Relaxed surfaces of La13Nd6O28 (P-3m1)

Miller indices refer to the conventional cell with roughly a = 3.9 Å, c = 58.7 Å. A slab's termination, or an adsorbate's site, needn't be the most stable one. Unless it was free, the lattice is the bulk crystal's, which may come from another functional.

A (01-12) slab (52 La, 24 Nd and 112 O atoms), relaxed in r2SCAN with the first 71 atoms held:
188
Lattice="3.8755 0 0 0 58.8621 0 0 0 28.7832" pbc="T T F"
O 0 1.883 12.108
O 1.938 12.152 12.056
La 1.938 31.514 12.085
Nd 0 40.866 12.138
O 0 20.527 12.22
La 1.938 9.687 12.339
O 1.938 49.514 12.271
O 1.938 29.049 12.368
O 0 37.163 12.563
La 1.938 47.05 12.554
La 0 56.401 12.607
O 0 16.603 12.671
O 1.938 6.053 12.756
La 1.938 25.311 12.797
La 0 34.699 12.846
O 0 53.957 12.888
La 1.938 3.61 13.036
O 1.938 43.408 12.972
La 0 12.961 13.089
O 1.938 22.848 13.08
O 0 30.961 13.275
La 0 50.323 13.305
O 0 10.496 13.372
O 1.938 39.483 13.423
Nd 1.938 19.144 13.505
O 1.938 58.128 13.535
La 0 28.496 13.558
O 0 47.858 13.588
Nd 0 6.815 13.794
O 1.938 14.603 14.027
O 0 24.757 13.987
Nd 0 44.184 14.009
O 0 4.43 14.068
O 1.938 33.298 14.133
O 1.938 51.969 14.242
La 0 22.293 14.27
O 0 41.702 14.294
La 0 0.766 14.489
O 1.938 8.424 14.736
O 0 18.692 14.683
La 0 38.1 14.708
O 1.938 27.095 14.845
O 0 55.964 14.909
Nd 0 16.209 14.968
O 0 35.636 14.991
O 1.938 45.79 14.951
Nd 0 53.578 15.183
O 1.938 2.266 15.443
O 0 12.535 15.39
La 0 31.897 15.42
Nd 1.938 41.249 15.472
O 1.938 20.91 15.555
O 0 49.897 15.606
La 0 10.07 15.673
O 0 29.432 15.703
O 1.938 37.545 15.898
La 0 47.432 15.889
La 1.938 56.783 15.941
O 1.938 16.985 16.005
O 0 6.436 16.09
La 0 25.694 16.132
La 1.938 35.082 16.18
O 1.938 54.34 16.222
O 0 43.791 16.307
La 0 3.993 16.371
La 1.938 13.343 16.423
O 0 23.231 16.415
O 1.938 31.344 16.609
La 1.938 50.706 16.639
O 1.938 10.879 16.706
O 0 39.866 16.757
La 0 37.651 7.751
O 0 40.001 7.774
La 0 0.111 7.927
O 1.938 14.174 7.986
O 1.938 32.439 8.205
O 0 54.902 8.325
Nd 0 15.105 8.415
O 1.938 7.835 8.492
O 0 11.498 8.58
O 1.938 26.477 8.635
La 0 31.349 8.59
O 0 50.244 8.623
O 1.938 1.036 8.722
La 0 9.277 8.783
O 0 35.623 8.809
Nd 1.938 40.616 8.751
Nd 0 52.572 8.817
O 1.938 38.164 8.926
O 1.938 45.093 8.876
La 1.938 55.761 9.11
La 0 46.367 9.207
La 0 25.026 9.295
La 1.938 34.44 9.413
La 0 3.349 9.52
O 1.938 20.16 9.509
La 1.938 12.368 9.63
O 0 22.848 9.576
O 1.938 53.262 9.606
O 0 16.827 9.76
O 0 29.618 9.831
O 0 5.384 9.875
La 1.938 49.913 9.971
O 1.938 9.967 10.121
O 1.938 47.642 10.071
Nd 0 19.06 10.234
La 1.938 27.951 10.246
O 0 42.354 10.236
O 0 58.083 10.213
Nd 1.938 6.735 10.411
O 0 14.064 10.5
O 0 32.804 10.648
O 1.938 3.112 10.67
La 1.938 22.068 10.674
O 1.938 24.654 10.689
Nd 1.938 43.717 10.709
O 1.938 40.185 10.913
La 1.938 0.588 11.091
O 0 51.657 11.05
O 0 45.4 11.346
O 0 7.95 11.494
Nd 1.938 16.05 11.453
O 1.938 18.274 11.512
O 0 26.905 11.539
La 1.938 37.777 11.472
O 1.938 55.623 11.47
O 1.938 35.258 11.59
Nd 1.938 53.148 11.998
O 0 58.766 16.54
Nd 0 19.44 16.757
O 1.938 48.243 16.848
La 1.938 29.016 16.922
Nd 1.938 7.207 17.089
O 1.938 25.132 17.4
O 0 33.491 17.421
O 1.938 4.799 17.455
La 1.938 22.574 17.479
O 1.938 42.121 17.464
O 0 52.471 17.483
O 0 15.042 17.552
Nd 1.938 44.354 17.555
La 1.938 1.029 17.965
O 1.938 20.208 18.009
O 1.938 56.929 18.127
O 0 8.589 18.238
Nd 1.938 16.507 18.303
O 1.938 35.74 18.285
La 1.938 38.332 18.304
O 0 2.586 18.401
O 0 27.62 18.365
O 0 46.272 18.416
Nd 1.938 53.991 18.632
O 1.938 12.874 18.686
Nd 0 41.337 18.747
O 0 18.052 18.762
La 1.938 32.44 18.75
O 1.938 50.342 18.805
La 1.938 10.651 19.108
O 0 30.771 19.094
O 0 43.557 19.226
La 1.938 48.048 19.344
O 1.938 6.727 19.436
O 0 37.547 19.401
O 0 55.123 19.432
O 1.938 40.231 19.468
La 1.938 25.918 19.575
La 0 57.26 19.556
La 1.938 4.26 19.705
La 0 35.374 19.683
La 0 13.809 19.826
O 1.938 0.033 19.865
O 1.938 22.245 19.999
La 0 51.196 20.018
O 0 11.345 20.12
O 1.938 15.199 20.14
Nd 1.938 19.639 20.118
O 0 24.775 20.237
Nd 0 7.378 20.265
O 1.938 33.924 20.342
O 0 48.904 20.328
O 1.938 52.574 20.32
La 0 29.002 20.362
O 0 5.095 20.603
Nd 0 45.306 20.551
O 1.938 27.94 20.799
O 1.938 46.213 20.995
O 0 20.348 21.1
La 0 22.651 21.178

A (01-13) slab (52 La, 24 Nd and 112 O atoms), relaxed in r2SCAN with the first 130 atoms held:
188
Lattice="3.8755 0 0 -1.9378 59.3386 0 0 0 33.3836" pbc="T T F"
O 0 30.079 12.129
Nd 0 43.323 12.119
La 1.938 8.787 12.39
O 1.938 21.968 12.391
O 0 55.134 12.356
O 0 40.86 12.543
O 0 0.982 12.598
La 0 27.634 12.55
Nd 0 52.768 12.764
O 1.938 32.461 12.854
O 1.938 5.182 13.01
La 0 12.097 12.955
Nd 1.938 18.294 13.023
O 1.938 44.98 12.969
O 0 23.926 13.189
La 0 37.288 13.159
La 1.938 56.011 13.34
La 1.938 2.758 13.428
O 0 9.653 13.376
O 0 49.116 13.392
La 0 21.481 13.61
O 0 34.844 13.579
Nd 1.938 40.475 13.745
O 1.938 13.789 13.799
La 0 46.672 13.813
O 1.938 53.587 13.758
O 1.938 26.308 13.914
Nd 0 6.001 14.005
O 0 17.909 14.225
La 0 31.135 14.218
O 0 57.787 14.17
O 0 3.635 14.412
O 1.938 36.801 14.378
O 0 43.059 14.435
La 1.938 49.982 14.378
Nd 0 15.446 14.649
O 0 28.69 14.639
La 1.938 34.357 14.798
O 1.938 47.537 14.8
O 1.938 7.66 14.854
La 0 0 15.038
O 1.938 20.172 14.97
O 0 39.166 15.106
O 0 51.678 15.222
O 0 11.801 15.276
La 0 24.981 15.278
O 1.938 30.649 15.437
Nd 1.938 43.893 15.427
O 1.938 16.279 15.641
La 0 9.356 15.697
O 0 22.538 15.698
O 1.938 55.704 15.664
O 1.938 1.551 15.906
La 1.938 28.204 15.858
O 1.938 41.43 15.851
Nd 1.938 53.338 16.071
O 0 33.031 16.162
O 0 5.752 16.318
La 1.938 12.667 16.263
Nd 0 18.864 16.331
O 0 45.549 16.277
O 1.938 24.495 16.496
La 1.938 37.858 16.466
La 0 56.58 16.648
La 0 3.328 16.735
O 1.938 10.222 16.684
O 1.938 49.686 16.7
La 1.938 22.05 16.917
O 1.938 35.413 16.887
O 0 14.359 17.107
Nd 0 41.044 17.053
La 1.938 47.241 17.121
O 0 54.156 17.065
O 0 26.877 17.222
Nd 1.938 6.57 17.312
O 1.938 18.478 17.533
La 1.938 31.704 17.526
O 1.938 58.357 17.477
O 1.938 4.204 17.72
O 0 37.37 17.685
O 1.938 43.629 17.743
La 0 50.552 17.686
O 1.938 29.259 17.947
Nd 1.938 16.016 17.957
La 0 34.927 18.106
O 0 48.107 18.107
O 0 8.23 18.162
La 1.938 0.57 18.346
O 0 20.742 18.278
O 1.938 39.736 18.413
O 1.938 52.248 18.529
O 1.938 12.371 18.584
La 1.938 25.551 18.585
O 0 31.219 18.745
Nd 0 44.462 18.735
O 0 16.849 18.948
La 1.938 9.926 19.005
O 1.938 23.107 19.006
O 0 56.274 18.971
O 0 2.121 19.214
La 0 28.773 19.166
O 0 41.999 19.159
Nd 0 53.908 19.379
O 1.938 33.6 19.47
O 1.938 6.321 19.626
La 0 13.236 19.57
Nd 1.938 19.433 19.639
O 1.938 46.119 19.585
O 0 25.065 19.804
La 0 38.427 19.774
La 1.938 3.897 20.043
O 0 10.792 19.991
O 0 50.255 20.008
La 1.938 57.15 19.956
La 0 22.62 20.225
O 0 35.983 20.195
O 1.938 14.928 20.414
Nd 1.938 41.614 20.36
La 0 47.811 20.429
O 1.938 54.726 20.373
O 1.938 27.447 20.529
Nd 0 7.14 20.62
O 0 19.048 20.84
La 0 32.274 20.833
O 0 58.926 20.785
O 0 4.774 21.027
O 1.938 37.94 20.993
La 1.938 51.122 20.994
Nd 0 16.585 21.264
O 0 29.829 21.254
O 0 41.588 9.014
Nd 1.938 42.786 9.077
O 1.938 38.845 9.37
O 0 4.696 9.739
La 1.938 36.636 9.796
O 0 44.526 9.802
La 0 2.501 10.014
O 1.938 48.481 10.101
O 1.938 34.239 10.276
Nd 0 39.765 10.468
La 1.938 46.189 10.515
Nd 1.938 5.522 10.771
O 0 36.35 10.893
La 1.938 30.397 10.986
O 1.938 3.125 11.065
La 0 49.388 11.068
O 1.938 28.419 11.213
O 1.938 42.462 11.198
O 0 25.78 11.299
La 0 33.819 11.525
O 0 46.996 11.508
O 1.938 57.613 11.528
O 0 7.108 11.682
La 0 58.647 11.698
La 1.938 24.38 11.922
O 1.938 11.112 12.01
O 1.938 51.131 12.047
O 0 19.128 12.102
O 1.938 38.591 12.054
O 1.938 8.777 21.336
O 1.938 21.317 21.33
O 0 40.78 21.281
O 1.938 48.796 21.374
La 1.938 35.529 21.462
La 0 1.261 21.685
O 0 52.8 21.702
O 1.938 2.295 21.856
O 0 12.912 21.875
La 0 26.089 21.859
O 0 34.128 22.085
O 1.938 17.446 22.186
O 1.938 31.49 22.171
La 0 10.521 22.315
O 1.938 56.784 22.318
La 1.938 29.511 22.398
O 0 23.558 22.49
Nd 1.938 54.386 22.613
La 1.938 13.719 22.868
Nd 0 20.144 22.916
O 1.938 25.67 23.108
O 1.938 11.427 23.283
La 0 57.407 23.37
O 0 15.382 23.582
La 1.938 23.272 23.588
O 0 55.212 23.645
O 1.938 21.063 24.014
Nd 1.938 17.122 24.307
O 0 18.32 24.37
